Relaxed surfaces of CMg3Ti2 (P63/mmc)

Miller indices refer to the conventional cell with roughly a = 3.1 Å, c = 24.6 Å. A slab's termination, or an adsorbate's site, needn't be the most stable one. Unless it was free, the lattice is the bulk crystal's, which may come from another functional.

A (0001) slab with Cl added as an adsorbate (C8ClMg24Ti16), relaxed in r2SCAN with the first 24 atoms held:
49
Lattice="6.2335 0 0 -3.1167 5.3984 0 0 0 37.1536" pbc="T T F"
Mg 0 0 6.004
Mg 3.117 0 6.004
Mg -1.558 2.699 6.004
Mg 1.558 2.699 6.004
Mg 0 1.799 8.692
Mg 3.117 1.799 8.692
Mg -1.558 4.499 8.692
Mg 1.558 4.499 8.692
Ti 1.558 0.9 11.257
Ti 4.675 0.9 11.257
Ti 0 3.599 11.257
Ti 3.117 3.599 11.257
C 0 0 12.37
C 3.117 0 12.37
C -1.558 2.699 12.37
C 1.558 2.699 12.37
Ti 0 1.799 13.483
Ti 3.117 1.799 13.483
Ti -1.558 4.499 13.483
Ti 1.558 4.499 13.483
Mg 1.558 0.9 16.014
Mg 4.675 0.9 16.014
Mg 0 3.599 16.014
Mg 3.117 3.599 16.014
Mg 0 0 18.64
Mg 3.116 0 18.64
Mg -1.558 2.699 18.637
Mg 1.558 2.699 18.64
Mg 1.558 0.9 21.269
Mg 4.675 0.902 21.262
Mg -0.002 3.598 21.262
Mg 3.119 3.598 21.262
Ti -0.009 1.805 23.801
Ti 3.126 1.805 23.801
Ti -1.558 4.488 23.801
Ti 1.558 4.499 23.794
C -1.558 2.699 24.949
C 1.558 2.703 24.902
C 0.003 5.397 24.902
C 3.114 5.397 24.902
Ti 1.558 0.9 25.99
Ti 4.675 0.888 26.041
Ti 0.011 3.605 26.041
Ti 3.106 3.605 26.041
Mg 1.558 4.499 28.436
Mg -0.026 1.814 28.528
Mg 3.142 1.814 28.528
Mg -1.558 4.469 28.528
Cl 1.558 0.9 30.262

A (0001) slab with Cl added as an adsorbate (C8ClMg24Ti16), relaxed in r2SCAN with the first 24 atoms held:
49
Lattice="6.2335 0 0 -3.1167 5.3984 0 0 0 37.1536" pbc="T T F"
Mg 0 0 6.004
Mg 3.117 0 6.004
Mg -1.558 2.699 6.004
Mg 1.558 2.699 6.004
Mg 0 1.799 8.692
Mg 3.117 1.799 8.692
Mg -1.558 4.499 8.692
Mg 1.558 4.499 8.692
Ti 1.558 0.9 11.257
Ti 4.675 0.9 11.257
Ti 0 3.599 11.257
Ti 3.117 3.599 11.257
C 0 0 12.37
C 3.117 0 12.37
C -1.558 2.699 12.37
C 1.558 2.699 12.37
Ti 0 1.799 13.483
Ti 3.117 1.799 13.483
Ti -1.558 4.499 13.483
Ti 1.558 4.499 13.483
Mg 1.558 0.9 16.014
Mg 4.675 0.9 16.014
Mg 0 3.599 16.014
Mg 3.117 3.599 16.014
Mg 0 0 18.641
Mg 3.117 0.001 18.638
Mg 1.56 2.698 18.638
Mg 4.674 2.698 18.638
Mg 1.56 0.901 21.264
Mg 4.674 0.901 21.264
Mg 0 3.599 21.257
Mg 3.117 3.597 21.264
Ti 0 1.821 23.793
Ti 3.117 1.799 23.809
Ti -1.539 4.488 23.793
Ti 1.539 4.488 23.793
C 0 0 24.871
C -1.552 2.703 24.929
C 1.552 2.703 24.929
C 0 5.391 24.929
Ti 1.534 0.885 26.004
Ti 4.7 0.885 26.004
Ti 3.117 3.628 26.004
Ti 0 3.599 26.082
Mg 3.117 1.799 28.339
Mg 0 1.793 28.571
Mg -1.564 4.502 28.571
Mg 1.564 4.502 28.571
Cl 0 0 30.376

A (0001) slab with OH added as an adsorbate (C8HMg24OTi16), relaxed in r2SCAN with the first 24 atoms held:
50
Lattice="6.2335 0 0 -3.1167 5.3984 0 0 0 37.1536" pbc="T T F"
Mg 0 0 6.004
Mg 3.117 0 6.004
Mg -1.558 2.699 6.004
Mg 1.558 2.699 6.004
Mg 0 1.799 8.692
Mg 3.117 1.799 8.692
Mg -1.558 4.499 8.692
Mg 1.558 4.499 8.692
Ti 1.558 0.9 11.257
Ti 4.675 0.9 11.257
Ti 0 3.599 11.257
Ti 3.117 3.599 11.257
C 0 0 12.37
C 3.117 0 12.37
C -1.558 2.699 12.37
C 1.558 2.699 12.37
Ti 0 1.799 13.483
Ti 3.117 1.799 13.483
Ti -1.558 4.499 13.483
Ti 1.558 4.499 13.483
Mg 1.558 0.9 16.014
Mg 4.675 0.9 16.014
Mg 0 3.599 16.014
Mg 3.117 3.599 16.014
Mg 0 0 18.641
Mg 3.116 0 18.641
Mg -1.558 2.699 18.638
Mg 1.558 2.699 18.641
Mg 1.558 0.9 21.269
Mg 4.675 0.902 21.262
Mg -0.002 3.598 21.262
Mg 3.119 3.598 21.262
Ti -0.009 1.804 23.803
Ti 3.125 1.804 23.803
Ti -1.558 4.489 23.803
Ti 1.558 4.499 23.795
C -1.558 2.699 24.946
C 1.558 2.704 24.903
C 0.004 5.396 24.903
C 3.113 5.396 24.903
Ti 1.558 0.9 25.995
Ti 4.675 0.891 26.047
Ti 0.008 3.603 26.047
Ti 3.109 3.603 26.047
Mg 1.558 4.499 28.484
Mg -0.004 1.802 28.61
Mg 3.121 1.802 28.61
Mg -1.558 4.494 28.61
O 1.558 0.9 29.621
H 1.558 0.9 30.583

A (0001) slab with OH added as an adsorbate (C8HMg24OTi16), relaxed in r2SCAN with the first 24 atoms held:
50
Lattice="6.2335 0 0 -3.1167 5.3984 0 0 0 37.1536" pbc="T T F"
Mg 0 1.799 6.082
Mg 3.117 1.799 6.082
Mg -1.558 4.499 6.082
Mg 1.558 4.499 6.082
Ti 1.558 0.9 8.624
Ti 4.675 0.9 8.624
Ti 0 3.599 8.624
Ti 3.117 3.599 8.624
C 0 0 9.744
C 3.117 0 9.744
C -1.558 2.699 9.744
C 1.558 2.699 9.744
Ti 0 1.799 10.857
Ti 3.117 1.799 10.857
Ti -1.558 4.499 10.857
Ti 1.558 4.499 10.857
Mg 1.558 0.9 13.388
Mg 4.675 0.9 13.388
Mg 0 3.599 13.388
Mg 3.117 3.599 13.388
Mg 0 0 16.014
Mg 3.117 0 16.014
Mg -1.558 2.699 16.014
Mg 1.558 2.699 16.014
Mg 1.558 0.9 18.641
Mg 4.675 0.9 18.641
Mg 0 3.599 18.641
Mg 3.117 3.599 18.641
Ti 0 1.799 21.177
Ti 3.117 1.8 21.176
Ti -1.559 4.498 21.176
Ti 1.559 4.498 21.176
C 3.117 0 22.289
C 1.56 2.7 22.288
C 4.674 2.7 22.288
C 3.117 5.397 22.288
Ti 1.558 0.9 23.401
Ti 4.676 0.9 23.401
Ti 0 3.598 23.401
Ti 3.117 3.599 23.409
Mg 0 1.799 25.931
Mg 3.117 1.817 25.963
Mg -1.574 4.49 25.963
Mg 1.574 4.49 25.963
Mg 3.117 0 28.519
Mg 1.597 2.721 28.677
Mg 4.637 2.721 28.677
Mg 3.117 5.354 28.677
O 0 1.799 29.6
H 0 1.799 30.565
